Relaxed point defects in HgCd3S4 (P-43m)

Each is one defect in a periodic cell, named by the atoms that it adds and removes. Nearby atoms may have rearranged, and its site needn't be the most stable one. Unless it was free, the lattice is the bulk crystal's, which may come from another functional.

P in place of one S atom (Cd18Hg6PS23, charge +1), relaxed in r2SCAN+rVV10:
48
Lattice="-5.8607 -5.8607 5.8607 -5.8607 5.8607 5.8607 -5.8607 0 -11.7214" pbc="T T T"
S -7.382 -1.515 -10.129
S -10.305 4.395 -7.269
S -7.532 1.431 -7.212
Hg -5.68 0.144 -6.015
Hg -11.735 -0.012 -5.834
Cd -8.806 -2.777 -5.717
Cd -8.936 2.924 -5.741
S -7.046 -1.395 -4.504
S -10.291 1.39 -4.283
P -9.989 -3.688 -3.687
Cd -12.355 -3.21 -3.218
Cd -8.649 -0.115 -3.057
Cd -2.969 0.058 -3.027
Cd -5.873 2.904 -2.984
Cd -14.731 0.062 -2.819
Cd -11.689 2.904 -2.849
S -9.969 -2.121 -2.133
S -4.29 -1.428 -1.467
S -7.336 1.424 -1.542
S -10.17 4.389 -1.518
S -13.283 1.559 -1.406
Cd -8.589 -2.978 -0.139
Cd -8.727 2.927 -0.075
Hg -5.84 0 -0.047
Hg -12.056 0.319 0.359
S -10.17 -4.252 1.379
S -7.348 -1.44 1.421
S -10.152 1.463 1.43
S -13.29 -1.469 1.522
S -4.407 1.463 1.487
S -7.348 4.353 1.503
Cd -5.902 -2.893 2.886
Cd -8.772 -0.026 2.948
Cd -5.88 2.889 2.947
Cd -11.604 2.982 2.919
Cd -3.054 -0.041 2.988
Cd -14.61 0.153 3.032
S -10.267 -1.51 4.317
S -7.385 -4.329 4.368
S -4.465 -1.514 4.426
S -12.888 1.412 4.418
S -7.356 1.469 4.417
Hg -6.299 5.584 5.624
Cd -8.894 -2.925 5.845
Cd -8.826 2.889 5.894
Hg -11.613 -0.138 5.968
S -7.551 -1.351 7.295
S -10.27 1.487 7.391

P in place of one S atom (Cd18Hg6PS23, charge +3), relaxed in r2SCAN+rVV10:
48
Lattice="-5.8607 -5.8607 5.8607 -5.8607 5.8607 5.8607 -5.8607 0 -11.7214" pbc="T T T"
S -7.406 -1.547 -10.138
S -7.471 1.454 -7.358
S -10.195 -1.611 -7.174
Hg -5.65 0.362 -6.025
Cd -8.967 2.85 -5.856
Cd -8.529 -2.799 -5.683
S -7.018 -1.179 -4.509
S -10.33 1.409 -4.328
P -9.047 -3.783 -3.26
Cd -5.581 -2.634 -3.072
Cd -8.71 -0.038 -3.093
Cd -2.94 0.139 -2.99
Cd -5.948 2.885 -2.958
Cd -11.839 2.77 -2.876
Cd -12.357 -2.62 -2.819
S -9.961 -2.193 -2.151
S -7.356 -4.184 -1.995
S -7.361 1.387 -1.523
S -4.223 -1.371 -1.435
S -13.335 1.376 -1.407
S -10.469 4.182 -1.303
Hg -5.797 0.038 -0.052
Cd -8.736 2.847 -0.06
Cd -8.486 -2.956 -0.007
Hg -12.078 0.307 0.469
S -10.136 -4.172 1.408
S -13.371 -1.543 1.49
S -7.257 -1.413 1.464
S -10.176 1.444 1.475
S -4.419 1.473 1.522
S -7.441 4.389 1.464
Cd -15.111 -0.41 2.916
Cd -8.776 -0.055 2.944
Cd -5.952 2.9 2.906
Cd -5.858 -2.862 2.986
Cd -3.083 -0.088 2.966
S -10.287 -1.537 4.3
S -7.34 -4.319 4.409
S -7.37 1.449 4.382
S -4.472 4.374 4.386
Hg -6.317 5.511 5.599
Hg -5.82 0.012 5.758
Cd -8.881 -2.97 5.874
Cd -8.806 2.861 5.868
Hg -11.506 -0.347 6.061
S -7.547 -1.277 7.203
S -10.412 1.529 7.27
Cd -9.011 0.086 8.784

P in place of one S atom (Cd18Hg6PS23, charge +2, atomic moments summing to 0.5 μB), loosely relaxed in r2SCAN+rVV10:
48
Lattice="-5.8607 -5.8607 5.8607 -5.8607 5.8607 5.8607 -5.8607 0 -11.7214" pbc="T T T"
S -7.362 -1.497 -10.157
S -7.486 1.389 -7.183
Hg -5.655 0.093 -5.924
Cd -8.837 -2.734 -5.807
Cd -8.937 2.918 -5.755
S -7.094 -1.442 -4.485
S -10.313 1.411 -4.294
P -9.866 -3.66 -3.647
Cd -8.628 -0.023 -3.115
Cd -2.963 0.062 -3
Cd -12.348 -2.917 -2.885
Cd -11.745 2.891 -2.855
Cd -5.905 2.948 -2.928
S -9.897 -2.152 -2.16
S -4.296 -1.428 -1.464
S -7.354 1.427 -1.519
S -10.228 4.327 -1.472
S -13.326 1.528 -1.414
Hg -5.826 0.007 -0.054
Cd -8.581 -3.05 -0.022
Cd -8.734 2.907 -0.027
Hg -12.08 0.364 0.382
S -10.218 -4.249 1.44
S -7.338 -1.435 1.415
S -13.309 -1.461 1.517
S -10.168 1.451 1.463
S -4.415 1.481 1.476
S -7.361 4.389 1.484
Cd -5.898 -2.901 2.879
Cd -3.023 -0.004 2.931
Cd -5.9 2.91 2.911
Cd -11.593 2.977 2.945
Cd -8.768 -0.047 2.951
Cd -14.65 0.031 3.108
S -10.243 -1.515 4.346
S -7.363 -4.328 4.372
S -4.459 -1.469 4.369
S -12.954 1.409 4.392
S -7.376 1.495 4.386
S -4.411 4.371 4.406
Hg -6.27 5.546 5.564
Hg -5.849 0.066 5.797
Cd -8.857 -2.936 5.867
Hg -11.615 -0.123 5.933
Cd -8.821 2.902 5.895
S -7.452 -1.352 7.263
S -10.278 1.489 7.361
Cd -8.874 0.043 8.83

P in place of one S atom (Cd36Hg12PS47, charge -1), relaxed in r2SCAN+rVV10:
96
Lattice="5.8607 11.7214 5.8607 5.8607 5.8607 -11.7214 -5.8607 11.7214 -5.8607" pbc="T T T"
Cd 0.005 14.687 -14.659
S 1.498 16.088 -13.172
Hg 0.014 17.604 -11.761
Cd 2.985 8.786 -11.727
Hg 0.023 11.733 -11.72
Cd -2.909 14.665 -11.713
Cd 2.954 14.654 -11.706
Cd 2.942 20.524 -11.738
S -1.452 16.132 -10.254
S 4.37 10.282 -10.228
S 1.487 13.21 -10.239
S 4.409 16.113 -10.232
S 1.488 19.069 -10.25
S 4.401 21.974 -10.241
Cd 2.983 5.859 -8.802
Cd 0.023 8.802 -8.782
Cd 5.883 8.785 -8.81
Cd -2.922 11.722 -8.757
Cd 2.928 11.742 -8.773
Cd 0.018 14.678 -8.797
Cd 5.879 14.657 -8.778
Cd 2.947 17.6 -8.794
Cd 0.02 20.532 -8.795
Cd 5.884 20.527 -8.785
Cd 2.953 23.457 -8.787
S -1.449 13.227 -7.359
S 4.366 7.366 -7.313
S 1.472 10.271 -7.317
S 7.335 10.28 -7.305
S 4.388 13.217 -7.318
S 1.496 16.129 -7.337
S 7.349 16.112 -7.328
S 4.405 19.071 -7.33
S 1.494 21.984 -7.328
S 7.361 21.972 -7.325
S 4.406 24.929 -7.331
Hg 0.018 5.871 -5.852
Cd -2.922 8.822 -5.864
Cd 2.957 20.536 -5.851
Cd 2.928 8.818 -5.847
Hg -0.037 11.742 -5.85
Hg 5.882 11.75 -5.845
Cd -2.944 14.647 -5.837
Cd 2.932 14.67 -5.846
Cd 8.819 14.669 -5.847
Hg 0.021 17.607 -5.849
Hg 5.892 17.604 -5.847
Hg -5.654 11.88 -5.699
S 1.487 7.351 -4.378
S -1.449 10.23 -4.366
S 4.392 10.271 -4.372
S 1.477 13.208 -4.378
S 7.353 13.22 -4.363
S -1.437 16.143 -4.391
S 4.402 16.122 -4.377
S 10.271 16.117 -4.41
S 1.509 19.077 -4.382
S 7.367 19.073 -4.373
S 4.41 21.985 -4.374
P -4.3 13.287 -4.302
Cd 0.007 2.929 -2.89
Cd -2.911 5.871 -2.922
Cd 2.953 5.883 -2.937
Cd 0.019 8.795 -2.912
Cd -2.948 11.746 -2.947
Cd 2.934 11.741 -2.92
Cd -0.013 14.662 -2.923
Cd 5.881 14.676 -2.914
Cd -2.918 17.572 -2.922
Cd 2.943 17.594 -2.917
Cd 0.021 20.522 -2.919
S 1.501 4.42 -1.495
S -1.455 7.338 -1.461
S 4.41 7.358 -1.479
S 1.496 10.253 -1.459
S 4.402 13.212 -1.466
S 1.488 16.112 -1.468
S 7.362 16.125 -1.467
S -1.466 19.061 -1.475
S 4.403 19.067 -1.468
S 1.471 21.968 -1.475
S -1.445 13.194 -1.449
Hg 0.018 5.844 0.012
Cd 2.949 8.796 0.012
Hg 0.022 11.747 0.015
Hg 5.884 11.743 0.021
Cd 2.947 14.667 0.014
Hg 0.018 17.603 0.008
S 1.492 7.341 1.485
S 4.403 10.252 1.477
S 1.505 13.206 1.495
S 7.36 13.214 1.493
S 4.409 16.114 1.486
S 1.497 19.07 1.486
Cd 2.964 11.736 2.954
S 4.414 13.174 4.399

P in place of one S atom (Cd36Hg12PS47, atomic moments summing to 0.6 μB), relaxed in r2SCAN+rVV10:
96
Lattice="5.8607 11.7214 5.8607 5.8607 5.8607 -11.7214 -5.8607 11.7214 -5.8607" pbc="T T T"
P 1.528 19.083 -16.042
Cd 0 14.721 -14.686
S 1.503 16.131 -13.208
Cd 2.924 8.824 -11.726
Hg -0.015 11.759 -11.734
Cd 2.951 14.66 -11.733
Hg 0.017 17.579 -11.724
Cd 2.925 20.539 -11.718
S 1.499 13.201 -10.263
S 4.397 10.227 -10.223
S -1.467 16.112 -10.244
S 4.393 16.11 -10.241
S 1.481 19.065 -10.248
S 4.385 21.997 -10.247
Cd 5.818 8.696 -8.751
Cd 0.003 8.814 -8.8
Cd 2.941 11.725 -8.793
Cd 5.87 14.649 -8.792
Cd 0.04 14.671 -8.814
Cd 2.939 17.594 -8.792
Cd 0.008 20.523 -8.792
Cd 5.858 20.541 -8.792
Cd 2.936 23.475 -8.79
S -1.414 13.167 -7.404
S 4.395 24.971 -7.359
S 4.322 7.312 -7.277
S 7.311 10.233 -7.344
S 1.486 10.251 -7.336
S 4.386 13.205 -7.333
S 1.484 16.124 -7.33
S 7.333 16.114 -7.338
S 4.387 19.076 -7.343
S 1.479 21.992 -7.343
S 7.33 22 -7.34
Cd 2.929 2.954 -5.866
Hg -0.003 5.898 -5.885
Cd -2.956 8.857 -5.869
Hg 0.009 11.716 -5.851
Hg 5.877 11.733 -5.867
Cd -2.886 14.548 -5.91
Cd 2.937 14.663 -5.858
Cd 8.82 14.682 -5.868
Hg 5.866 17.604 -5.868
Cd 2.924 20.524 -5.869
Cd 2.91 8.811 -5.822
Hg -0.006 17.588 -5.85
S 1.468 7.332 -4.363
S -1.468 10.257 -4.368
S 4.396 10.265 -4.38
S 1.479 13.206 -4.385
S 7.349 13.224 -4.398
S -1.489 16.085 -4.412
S 4.385 16.131 -4.388
S 10.283 16.176 -4.448
S 1.465 19.078 -4.383
S 7.341 19.075 -4.388
S 4.385 21.981 -4.405
Cd 8.795 17.572 -2.956
Cd 0.001 2.963 -2.946
Cd -2.932 5.887 -2.939
Cd 2.936 5.858 -2.922
Cd -0.001 8.793 -2.913
Cd 2.933 11.734 -2.926
Cd -2.849 11.788 -2.876
Cd 0.01 14.678 -2.939
Cd 5.858 14.665 -2.942
Cd -2.941 17.553 -2.939
Cd 2.938 17.614 -2.931
Cd -0.002 20.539 -2.912
Cd 2.91 23.427 -2.937
S 1.503 4.359 -1.461
S -1.457 7.321 -1.462
S 4.393 7.342 -1.479
S 1.486 10.249 -1.472
S 4.385 13.216 -1.48
S 1.48 16.137 -1.482
S 7.327 16.122 -1.484
S -1.49 19.052 -1.497
S 4.372 19.108 -1.475
S 1.423 22.025 -1.454
S -1.41 13.234 -1.415
Hg 0.049 0.291 0.027
Hg 0.012 5.826 0.012
Cd 2.935 8.788 0.004
Hg 0.037 11.718 0.031
Hg 5.86 11.743 -0.002
Cd 2.934 14.681 -0.008
Hg 0.004 17.615 0
S 1.48 7.331 1.474
S 4.389 10.254 1.464
S 1.484 13.233 1.478
S 7.341 13.215 1.472
S 4.389 16.14 1.461
S 1.478 19.091 1.472
Cd 2.91 11.715 2.904
S 4.33 13.231 4.321

Tl in place of one Cd atom (Cd17Hg6S24Tl, charge +1), relaxed in r2SCAN+rVV10:
48
Lattice="-5.8607 -5.8607 5.8607 -5.8607 5.8607 5.8607 -5.8607 0 -11.7214" pbc="T T T"
S -7.329 1.45 -7.31
Cd -8.778 -2.914 -5.877
Hg -5.789 -0.056 -5.8
Cd -8.807 2.946 -5.844
S -10.255 -4.41 -4.408
S -7.34 -1.483 -4.382
S -10.246 1.469 -4.385
S -13.198 4.377 -4.376
Tl -11.724 -2.936 -2.93
Cd -8.77 0.015 -2.943
Cd -2.928 0.009 -2.931
Cd -11.722 2.921 -2.932
Cd -5.866 2.931 -2.908
S -7.33 -4.378 -1.481
S -10.257 -1.456 -1.456
S -4.376 -1.468 -1.48
S -13.202 1.471 -1.476
S -7.339 1.468 -1.467
S -10.247 4.374 -1.484
Cd -8.769 -2.948 0.012
Hg -5.85 -0.01 -0.009
Cd -8.781 2.932 0.001
Hg -11.765 0.052 0.064
S -10.249 -4.366 1.484
S -13.203 -1.479 1.485
S -7.338 -1.467 1.465
S -10.233 1.479 1.476
S -4.397 1.481 1.484
S -7.344 4.394 1.477
Cd -5.863 -2.93 2.906
Cd -8.791 -0.011 2.93
Cd -2.949 -0.009 2.903
Cd -11.705 2.931 2.936
Cd -5.883 2.931 2.926
Cd -14.635 -0.01 2.96
S -7.335 -4.365 4.381
S -10.246 -1.471 4.392
S -4.382 -1.482 4.375
S -7.354 1.478 4.388
S -4.385 4.377 4.382
Hg -5.82 0.046 5.793
Hg -5.928 5.807 5.803
Cd -8.82 -2.951 5.85
Hg -11.729 -0.009 5.861
Cd -8.804 2.933 5.864
S -7.331 -1.456 7.318
S -10.248 1.468 7.328
Cd -8.817 0.015 8.803

Tl in place of one Cd atom (Cd17Hg6S24Tl, atomic moments summing to 0.7 μB), relaxed in r2SCAN+rVV10:
48
Lattice="-5.8607 -5.8607 5.8607 -5.8607 5.8607 5.8607 -5.8607 0 -11.7214" pbc="T T T"
S -7.424 1.361 -7.233
Cd -8.767 -2.924 -5.872
Hg -5.837 -0.049 -5.823
Cd -8.817 2.937 -5.847
S -10.161 -4.501 -4.485
S -7.347 -1.496 -4.352
S -10.261 1.477 -4.371
Tl -11.725 -2.932 -2.934
Cd -5.868 -2.933 -2.894
Cd -8.765 0.035 -2.935
Cd -2.928 -0.015 -2.931
Cd -11.722 2.941 -2.932
S -7.346 -4.392 -1.46
S -4.384 -1.472 -1.467
S -13.186 1.48 -1.49
S -7.311 1.502 -1.475
S -10.239 4.378 -1.475
S -10.157 -1.372 -1.373
Cd -8.763 -2.929 0.03
Hg -11.745 0.038 0.036
Hg -5.871 -0.01 -0.007
Cd -8.788 2.923 0.001
S -10.231 -4.399 1.469
S -13.185 -1.495 1.465
S -7.324 -1.461 1.505
S -1.485 -1.48 1.476
S -10.25 1.508 1.497
S -4.381 1.466 1.464
S -7.335 4.392 1.464
Cd -11.704 -2.939 2.905
Cd -14.622 -0.029 2.943
Cd -8.79 0.022 2.93
Cd -2.962 -0.029 2.92
Cd -5.858 2.928 2.894
Cd -5.884 -2.938 2.954
S -7.355 -4.397 4.395
S -10.258 -1.463 4.352
S -4.399 -1.498 4.397
S -7.337 1.51 4.366
S -4.378 4.363 4.353
Cd -8.826 -2.93 5.834
Hg -5.839 0.035 5.819
Hg -5.885 5.811 5.821
Hg -11.706 -0.009 5.856
Cd -8.798 2.923 5.865
S -7.433 -1.367 7.232
S -10.278 1.501 7.338
Cd -8.821 0.037 8.798

Tl in place of one Cd atom (Cd35Hg12S48Tl, charge -1), relaxed in r2SCAN+rVV10:
96
Lattice="5.8607 11.7214 5.8607 5.8607 5.8607 -11.7214 -5.8607 11.7214 -5.8607" pbc="T T T"
Cd 2.935 11.754 -14.617
Cd 0.001 14.68 -14.646
S 1.491 16.101 -13.176
Hg 0.058 11.744 -11.734
Cd 2.937 14.616 -11.719
Hg -0.004 17.559 -11.703
Cd 2.969 20.504 -11.682
Hg 5.849 23.467 -11.695
S 3.958 10.651 -10.636
S 1.392 13.295 -10.232
S -1.524 16.115 -10.207
S 4.391 16.092 -10.241
S 1.486 19.046 -10.234
S 4.397 21.994 -10.218
Tl 5.665 8.989 -8.933
Cd 0.015 8.802 -8.795
Cd -2.903 11.728 -8.802
Cd 2.846 11.82 -8.757
Cd 5.859 14.634 -8.787
Cd -0.043 14.716 -8.757
Cd 2.931 17.566 -8.792
Cd 5.828 20.476 -8.825
Cd 2.935 23.474 -8.778
S 7.258 21.971 -7.426
S 1.487 10.244 -7.323
S -1.454 13.195 -7.347
S 4.389 13.201 -7.307
S 1.483 16.118 -7.313
S 7.334 16.096 -7.336
S 4.379 19.041 -7.336
S 10.242 19.04 -7.334
S 1.479 21.978 -7.337
S 4.386 24.945 -7.323
S 4.254 7.179 -7.198
S 7.515 10.371 -7.204
Cd -2.924 8.804 -5.863
Hg -5.825 11.719 -5.857
Hg 0.004 11.736 -5.865
Hg 5.915 11.72 -5.86
Cd -2.912 14.628 -5.851
Cd 8.801 14.647 -5.857
Hg 0 17.6 -5.853
Hg 5.859 17.573 -5.86
Cd 2.951 20.532 -5.869
Cd 8.706 20.494 -5.945
Cd 2.923 2.945 -5.848
Hg -0.002 5.869 -5.84
Cd 2.925 8.771 -5.836
Cd 2.931 14.657 -5.847
S -4.259 13.075 -4.463
S 1.45 7.338 -4.354
S -1.443 10.243 -4.412
S 4.389 10.263 -4.392
S 1.474 13.21 -4.372
S -1.462 16.118 -4.388
S 4.372 16.118 -4.374
S 10.243 16.115 -4.394
S 7.333 19.042 -4.388
S 1.501 19.064 -4.4
S 4.413 21.979 -4.405
S 7.339 13.241 -4.348
Cd 0.04 20.536 -2.957
Cd -0.006 2.94 -2.906
Cd 2.912 5.884 -2.911
Cd 0.012 8.831 -2.938
Cd 5.87 8.806 -2.95
Cd -2.899 11.687 -2.92
Cd 2.941 11.729 -2.939
Cd 5.826 14.65 -2.918
Cd -0.006 14.664 -2.915
Cd 8.756 17.538 -2.913
Cd -2.872 17.624 -2.91
Cd 2.927 17.594 -2.913
S 1.489 4.382 -1.454
S -1.458 7.398 -1.518
S 4.399 7.354 -1.479
S 1.5 10.258 -1.472
S -1.458 13.187 -1.461
S 4.363 13.199 -1.456
S 1.469 16.122 -1.459
S 7.281 16.077 -1.451
S -1.417 19.116 -1.474
S 4.397 19.063 -1.477
S 1.508 21.963 -1.509
Hg 0.036 5.883 -0.004
Cd 2.945 8.802 -0.001
Hg 0.004 11.702 0.003
Hg 5.87 11.741 0.001
Cd 2.923 14.671 0.02
S 1.505 7.345 1.48
S 4.397 10.254 1.47
S 1.483 13.179 1.475
S 7.331 13.201 1.493
S 4.374 16.114 1.5
S 1.484 19.082 1.481
Cd 2.934 11.71 2.934

Cu in place of one Cd atom (Cd17CuHg6S24, charge +1, atomic moments summing to 1.5 μB), relaxed in r2SCAN+rVV10:
48
Lattice="-5.8607 -5.8607 5.8607 -5.8607 5.8607 5.8607 -5.8607 0 -11.7214" pbc="T T T"
S -7.327 -1.446 -10.236
Cd -8.757 0.06 -8.792
S -7.247 1.663 -7.456
S -10.211 -1.456 -7.351
S -10.273 4.422 -7.276
Cd -8.79 -2.942 -5.861
Hg -5.859 0.08 -5.924
Cd -8.793 2.924 -5.858
Hg -11.714 -5.776 -5.8
Hg -11.732 -0.104 -5.803
S -7.315 -1.435 -4.448
S -10.256 1.454 -4.396
S -10.33 -4.211 -4.261
S -13.08 -1.633 -4.213
Cu -11.721 -2.974 -2.937
Cd -14.625 -0.055 -2.914
Cd -8.826 -0.059 -2.948
Cd -2.926 0.019 -2.931
Cd -11.724 2.922 -2.932
Cd -5.901 2.934 -2.902
S -10.376 -1.639 -1.64
S -7.314 -4.362 -1.497
S -4.382 -1.482 -1.49
S -7.39 1.435 -1.485
S -13.191 1.455 -1.466
S -10.256 4.41 -1.489
Hg -11.708 -0.099 -0.063
Cd -8.814 -2.935 -0.039
Hg -5.854 0.003 -0.008
Cd -8.798 2.936 0.002
S -7.353 -1.49 1.446
S -10.26 1.417 1.423
S -10.267 -4.354 1.479
S -13.23 -1.455 1.49
S -4.414 1.494 1.5
S -7.338 4.379 1.489
Cd -5.829 -2.924 2.901
Cd -8.792 -0.013 2.93
Cd -14.679 0.056 2.931
Cd -11.706 2.937 2.87
Cd -5.882 2.934 2.994
S -7.319 -4.35 4.388
S -10.234 -1.494 4.411
S -7.329 1.414 4.444
Cd -8.777 -2.933 5.904
Hg -11.727 0.004 5.858
Cd -8.788 2.935 5.864
S -10.205 1.44 7.346

Cu in place of one Cd atom (Cd17CuHg6S24, charge +3), relaxed in r2SCAN+rVV10:
48
Lattice="-5.8607 -5.8607 5.8607 -5.8607 5.8607 5.8607 -5.8607 0 -11.7214" pbc="T T T"
S -7.339 -1.48 -10.182
Cd -8.699 0.142 -8.812
S -7.294 1.63 -7.347
S -10.242 4.301 -7.274
Hg -11.424 0.166 -6.091
Cd -8.76 -2.732 -5.858
Hg -5.876 0.122 -5.809
Cd -8.785 2.892 -5.72
S -10.953 -3.725 -4.659
S -12.384 -2.286 -4.619
S -7.317 -1.399 -4.353
S -10.269 1.428 -4.288
Cd -2.962 -0.071 -3.003
Cd -5.845 -2.91 -2.935
Cd -11.77 2.885 -2.887
Cd -5.836 2.913 -2.851
Cd -8.817 -0.064 -2.837
Cu -11.735 -2.928 -2.582
Cd -14.975 0.324 -2.533
S -10.352 -1.575 -1.504
S -4.365 -1.48 -1.467
S -7.381 1.487 -1.459
S -7.321 -4.319 -1.435
S -10.363 4.374 -1.398
S -13.194 1.478 -1.299
Hg -5.852 0.02 -0.065
Cd -8.817 -2.902 0.034
Cd -8.861 2.873 0.038
Hg -11.638 -0.083 0.082
S -7.364 -1.401 1.418
S -7.349 4.358 1.422
S -10.25 -4.345 1.499
S -13.191 -1.477 1.542
S -10.264 1.437 1.535
S -4.387 1.482 1.467
Cd -5.861 -2.869 2.751
Cd -5.894 2.925 2.884
Cd -8.766 -0.006 2.97
Cd -14.384 -0.31 3.353
S -7.304 -4.393 4.196
S -4.319 -1.461 4.216
S -10.175 -1.495 4.448
S -7.316 1.472 4.422
Hg -6.15 5.66 5.656
Cd -8.793 -3.118 5.768
Hg -11.713 -0.043 5.853
Cd -8.766 2.947 5.871
S -10.21 1.438 7.296

Cu in place of one Cd atom (Cd17CuHg6S24, charge +2, atomic moments summing to 0.8 μB), relaxed in r2SCAN+rVV10:
48
Lattice="-5.8607 -5.8607 5.8607 -5.8607 5.8607 5.8607 -5.8607 0 -11.7214" pbc="T T T"
S -7.385 -1.494 -10.142
S -7.359 1.618 -7.388
Hg -5.849 0.18 -6.006
Cd -8.745 -2.697 -5.886
Cd -8.901 2.89 -5.838
S -7.125 -1.433 -4.453
S -10.317 1.413 -4.371
S -13.197 -1.545 -4.287
S -10.03 -3.684 -3.708
Cd -8.695 -0.015 -3.124
Cd -2.96 0.068 -2.999
Cu -12.107 -2.899 -2.907
Cd -11.701 2.902 -2.893
Cd -5.894 2.928 -2.901
S -10.027 -2.243 -2.224
S -4.294 -1.426 -1.454
S -7.4 1.417 -1.517
S -10.275 4.4 -1.464
S -13.293 1.507 -1.445
Hg -5.865 -0.014 -0.052
Cd -8.637 -3.097 -0.005
Cd -8.769 2.946 -0.046
Hg -12.086 0.343 0.382
S -10.274 -4.305 1.435
S -7.356 -1.48 1.414
S -13.309 -1.488 1.511
S -10.165 1.44 1.452
S -4.441 1.469 1.46
S -7.366 4.379 1.488
Cd -5.839 -2.897 2.882
Cd -5.902 2.891 2.927
Cd -11.562 2.979 2.933
Cd -8.767 -0.063 2.956
Cd -2.981 0.081 2.951
Cd -14.583 0.002 3.128
S -7.355 -4.309 4.357
S -10.23 -1.529 4.381
S -4.433 -1.418 4.382
S -12.97 1.442 4.386
S -7.366 1.459 4.406
S -4.44 4.383 4.412
Hg -6.303 5.552 5.574
Cd -8.815 -2.94 5.92
Hg -11.626 -0.118 5.941
Hg -5.989 -0.067 5.898
Cd -8.816 2.888 5.896
S -10.24 1.449 7.376
Cd -8.823 -0.044 8.809

Cu in place of one Cd atom (Cd35CuHg12S48, charge -1), relaxed in r2SCAN+rVV10:
96
Lattice="5.8607 11.7214 5.8607 5.8607 5.8607 -11.7214 -5.8607 11.7214 -5.8607" pbc="T T T"
S 1.373 19.201 -15.949
Cd 0.003 14.657 -14.653
Cd 2.864 17.633 -14.661
Cd 2.945 11.713 -14.631
S 4.403 13.179 -13.174
S 1.466 16.105 -13.182
S 4.379 19.061 -13.196
S 4.367 24.892 -13.21
Hg -0.095 17.668 -11.819
Cd 2.853 20.54 -11.787
Cd 3.006 8.813 -11.659
Hg 0.016 11.716 -11.727
Cd 2.926 14.649 -11.727
Cd -2.922 14.658 -11.734
Hg 5.85 23.434 -11.72
Hg 5.796 11.631 -11.624
S -1.465 16.118 -10.265
S 1.464 19.048 -10.264
S 4.366 21.937 -10.269
S 1.488 13.179 -10.233
S 4.387 16.108 -10.248
S 7.34 24.897 -10.237
S 4.486 10.118 -10.1
Cd 3.004 5.915 -8.779
Cd 0.007 8.792 -8.79
Cu 5.838 8.794 -8.795
Cd -2.934 11.721 -8.781
Cd 2.983 11.674 -8.813
Cd 8.736 11.668 -8.771
Cd -0.011 14.647 -8.799
Cd 5.863 14.65 -8.793
Cd 2.915 17.592 -8.813
Cd 5.866 20.521 -8.793
Cd 2.926 23.435 -8.816
S 4.48 7.481 -7.48
S 7.225 10.109 -7.493
S 1.471 10.252 -7.331
S -1.501 13.212 -7.318
S 4.389 13.195 -7.337
S 1.474 16.106 -7.344
S 7.341 16.107 -7.338
S 4.379 19.057 -7.347
S 7.362 21.939 -7.316
S 1.472 21.958 -7.347
S 4.384 24.901 -7.348
Hg 5.931 11.633 -5.965
Hg 0.023 5.858 -5.87
Cd 2.985 8.768 -5.917
Hg -0.017 11.716 -5.858
Cd 2.936 14.646 -5.875
Cd 8.803 14.652 -5.858
Hg -0.011 17.573 -5.859
Hg 5.871 17.596 -5.865
Cd 2.926 20.509 -5.863
Cd -2.933 8.795 -5.846
Hg -5.761 11.81 -5.76
Cd -2.998 14.622 -5.802
S 1.491 7.353 -4.403
S -1.5 10.261 -4.357
S 4.39 10.255 -4.403
S 1.478 13.196 -4.389
S 7.33 13.177 -4.416
S -1.478 16.103 -4.386
S 4.389 16.106 -4.394
S 10.257 16.105 -4.398
S 1.47 19.057 -4.38
S 7.341 19.059 -4.385
S 4.381 21.966 -4.386
Cd 5.853 8.783 -2.953
Cd 5.888 14.65 -2.952
Cd 0.005 2.929 -2.914
Cd 2.924 5.855 -2.935
Cd -0.008 8.782 -2.925
Cd 2.941 11.713 -2.945
Cd -0.006 14.646 -2.935
Cd 2.935 17.578 -2.933
Cd -0.004 20.513 -2.908
S 1.476 4.397 -1.468
S 4.381 7.339 -1.477
S 1.48 10.249 -1.478
S 4.397 13.201 -1.49
S 1.479 16.1 -1.479
S 7.366 16.122 -1.505
S 4.382 19.058 -1.472
S 1.464 21.978 -1.453
Cd 2.923 8.787 0.009
Hg -0.005 11.734 -0.007
Hg 5.862 11.717 -0.004
Cd 2.941 14.649 -0.004
S 1.475 7.332 1.473
S 4.388 10.246 1.48
S 1.488 13.196 1.478
S 7.34 13.199 1.469
S 4.398 16.105 1.47
Cd 2.947 11.734 2.949
S 4.402 13.187 4.398
